Relaxed structures from a DFT study of NH2 adsorbed on Mo(321) precovered with 9.0 C per nm²

They can include metastable forms and reference structures, such as a clean host or a free molecule. Learned potentials proposed many of the starting structures, and made any amorphous part.

A slab (C10H2Mo66N), relaxed in rev-vdW-DF2 with the first 30 atoms held:
79
Lattice="9.9571 0 0 -1.9914 11.1768 0 0 0 25" pbc="T T F"
Mo 0 0 6
Mo 7.966 1.863 6
Mo 5.974 3.726 6
Mo 3.983 5.588 6
Mo 1.991 7.451 6
Mo 0 9.314 6
Mo 2.987 0.532 6.841
Mo 0.996 2.395 6.841
Mo 8.961 4.258 6.841
Mo 6.97 6.121 6.841
Mo 4.978 7.983 6.841
Mo 2.987 9.846 6.841
Mo 5.974 1.065 7.683
Mo 3.983 2.927 7.683
Mo 1.991 4.79 7.683
Mo 0 6.653 7.683
Mo 7.966 8.516 7.683
Mo 5.974 10.379 7.683
Mo 8.961 1.597 8.525
Mo 6.97 3.46 8.525
Mo 4.978 5.322 8.525
Mo 2.987 7.185 8.525
Mo 0.996 9.048 8.525
Mo -0.996 10.911 8.525
Mo 3.983 0.266 9.366
Mo 1.991 2.129 9.366
Mo 0 3.992 9.366
Mo 7.966 5.854 9.366
Mo 5.974 7.717 9.366
Mo 3.983 9.58 9.366
Mo 0.994 6.374 10.109
Mo -1.01 8.244 10.142
Mo 6.957 10.08 10.137
Mo 6.928 0.794 10.167
Mo 3.026 4.507 10.192
Mo 4.963 2.646 10.271
Mo 0.082 1.342 11.049
Mo 2.073 8.775 11.009
Mo 8.003 3.219 11.05
Mo 6.02 5.039 11.123
Mo 4.049 6.907 11.101
Mo 0.086 10.639 11.061
Mo 1.017 3.684 11.805
Mo 4.962 0.013 12.011
Mo 2.977 1.826 11.96
Mo -0.925 5.614 11.975
Mo 4.981 9.261 11.982
Mo 7.021 7.422 12.055
Mo 8.113 0.437 12.494
Mo 1.944 6.079 12.542
Mo 0.078 8.003 12.553
Mo 8.048 9.858 12.575
Mo 6.277 2.309 12.852
Mo 3.983 4.241 12.858
Mo 8.877 3.13 13.554
C 0.25 4.927 13.612
Mo 6.676 4.927 13.667
Mo 2.525 8.873 13.657
Mo 4.523 6.837 13.815
Mo 0.32 10.537 14.044
Mo 1.746 3.516 14.211
C 6.625 6.954 14.249
C 2.416 10.906 14.164
C 7.802 1.523 14.334
Mo 4.068 1.736 14.29
C 5.325 3.498 14.272
C 4.435 8.896 14.254
Mo -0.01 0.788 14.381
C 1.99 1.446 14.397
C 2.99 5.426 14.364
Mo 6.431 9.014 14.406
Mo 4.449 11.041 14.373
Mo -1.273 7.759 14.635
C 0.762 8.471 14.621
C -1.64 9.909 14.778
Mo 1.25 6.464 14.872
H 8.903 5.361 16.014
N -0.569 6.265 16.035
H -0.511 6.567 17.013

A slab (C10H2Mo66N), relaxed in rev-vdW-DF2 with the first 30 atoms held:
79
Lattice="9.9571 0 0 -1.9914 11.1768 0 0 0 25" pbc="T T F"
Mo 0 0 6
Mo 7.966 1.863 6
Mo 5.974 3.726 6
Mo 3.983 5.588 6
Mo 1.991 7.451 6
Mo 0 9.314 6
Mo 2.987 0.532 6.841
Mo 0.996 2.395 6.841
Mo 8.961 4.258 6.841
Mo 6.97 6.121 6.841
Mo 4.978 7.983 6.841
Mo 2.987 9.846 6.841
Mo 5.974 1.065 7.683
Mo 3.983 2.927 7.683
Mo 1.991 4.79 7.683
Mo 0 6.653 7.683
Mo 7.966 8.516 7.683
Mo 5.974 10.379 7.683
Mo 8.961 1.597 8.525
Mo 6.97 3.46 8.525
Mo 4.978 5.322 8.525
Mo 2.987 7.185 8.525
Mo 0.996 9.048 8.525
Mo -0.996 10.911 8.525
Mo 3.983 0.266 9.366
Mo 1.991 2.129 9.366
Mo 0 3.992 9.366
Mo 7.966 5.854 9.366
Mo 5.974 7.717 9.366
Mo 3.983 9.58 9.366
Mo 0.993 6.37 10.1
Mo -1.017 8.241 10.12
Mo 6.944 10.083 10.137
Mo 6.924 0.801 10.18
Mo 3.033 4.495 10.185
Mo 4.97 2.643 10.273
Mo 2.084 8.79 11.013
Mo 0.07 10.646 11.035
Mo 0.083 1.339 11.05
Mo 8.014 3.223 11.062
Mo 6.043 5.032 11.147
Mo 4.061 6.902 11.058
Mo 1.013 3.691 11.821
Mo 4.955 0.007 12.024
Mo 2.957 1.812 11.951
Mo -0.934 5.641 12.027
Mo 6.971 7.42 11.996
Mo 4.942 9.272 11.992
Mo 8.121 0.44 12.496
Mo 1.996 6.106 12.479
Mo 0.076 8.049 12.485
Mo 8.035 9.827 12.571
Mo 6.328 2.32 12.928
Mo 3.988 4.226 12.851
Mo 8.893 3.287 13.623
Mo 6.726 4.979 13.776
Mo 4.475 6.88 13.764
Mo 2.41 8.86 13.764
Mo 0.248 10.509 14.08
C 8.903 5.343 14.243
C 6.467 6.995 14.221
C 4.379 8.91 14.229
C 2.356 10.897 14.182
C 1.95 1.429 14.311
C 7.845 1.582 14.305
Mo 4.028 1.75 14.279
Mo 1.782 3.497 14.26
C 5.315 3.515 14.266
C 2.948 5.432 14.255
Mo 4.396 11.022 14.349
Mo -0.076 0.805 14.38
Mo 8.54 7.425 14.403
Mo 6.426 9.051 14.418
C 0.605 8.27 14.604
Mo 0.945 6.206 14.723
C -1.694 9.932 14.76
N 1.061 4.508 16.041
H 0.2 4.214 16.507
H 1.82 4.557 16.729

A slab (C10Mo66), relaxed in rev-vdW-DF2 with the first 30 atoms held:
76
Lattice="9.9571 0 0 -1.9914 11.1768 0 0 0 25" pbc="T T F"
Mo 0 0 6
Mo 7.966 1.863 6
Mo 5.974 3.726 6
Mo 3.983 5.588 6
Mo 1.991 7.451 6
Mo 0 9.314 6
Mo 2.987 0.532 6.841
Mo 0.996 2.395 6.841
Mo 8.961 4.258 6.841
Mo 6.97 6.121 6.841
Mo 4.978 7.983 6.841
Mo 2.987 9.846 6.841
Mo 5.974 1.065 7.683
Mo 3.983 2.927 7.683
Mo 1.991 4.79 7.683
Mo 0 6.653 7.683
Mo 7.966 8.516 7.683
Mo 5.974 10.379 7.683
Mo 8.961 1.597 8.525
Mo 6.97 3.46 8.525
Mo 4.978 5.322 8.525
Mo 2.987 7.185 8.525
Mo 0.996 9.048 8.525
Mo -0.996 10.911 8.525
Mo 3.983 0.266 9.366
Mo 1.991 2.129 9.366
Mo 0 3.992 9.366
Mo 7.966 5.854 9.366
Mo 5.974 7.717 9.366
Mo 3.983 9.58 9.366
Mo 0.995 6.377 10.108
Mo -1.012 8.245 10.128
Mo 6.959 10.08 10.14
Mo 6.931 0.791 10.17
Mo 3.023 4.501 10.191
Mo 4.965 2.64 10.27
Mo 2.086 8.775 11.005
Mo 0.081 1.343 11.058
Mo 8.005 3.221 11.063
Mo 6.015 5.034 11.121
Mo 4.057 6.905 11.092
Mo 0.087 10.641 11.059
Mo 1.006 3.706 11.814
Mo 4.959 0.007 12.022
Mo 2.965 1.826 11.966
Mo -0.932 5.614 11.956
Mo 7.02 7.406 12.031
Mo 4.979 9.261 11.988
Mo 8.109 0.437 12.494
Mo 1.966 6.099 12.541
Mo 0.089 8.024 12.52
Mo 8.046 9.836 12.573
Mo 6.272 2.302 12.851
Mo 3.988 4.228 12.852
Mo 8.869 3.15 13.585
Mo 6.678 4.906 13.676
C 0.144 4.99 13.729
Mo 2.517 8.872 13.679
Mo 4.54 6.82 13.803
Mo 0.325 10.539 14.047
Mo 1.739 3.541 14.196
C 6.629 6.938 14.238
C 4.437 8.883 14.25
C 2.417 10.904 14.18
C 7.8 1.522 14.34
Mo 4.065 1.738 14.294
C 5.327 3.489 14.279
Mo -0.011 0.785 14.361
C 1.986 1.46 14.361
C 3.008 5.404 14.365
Mo 6.436 9.007 14.404
Mo 4.454 11.038 14.381
Mo -1.293 7.714 14.525
C 0.72 8.463 14.626
Mo 1.242 6.476 14.797
C -1.64 9.92 14.762
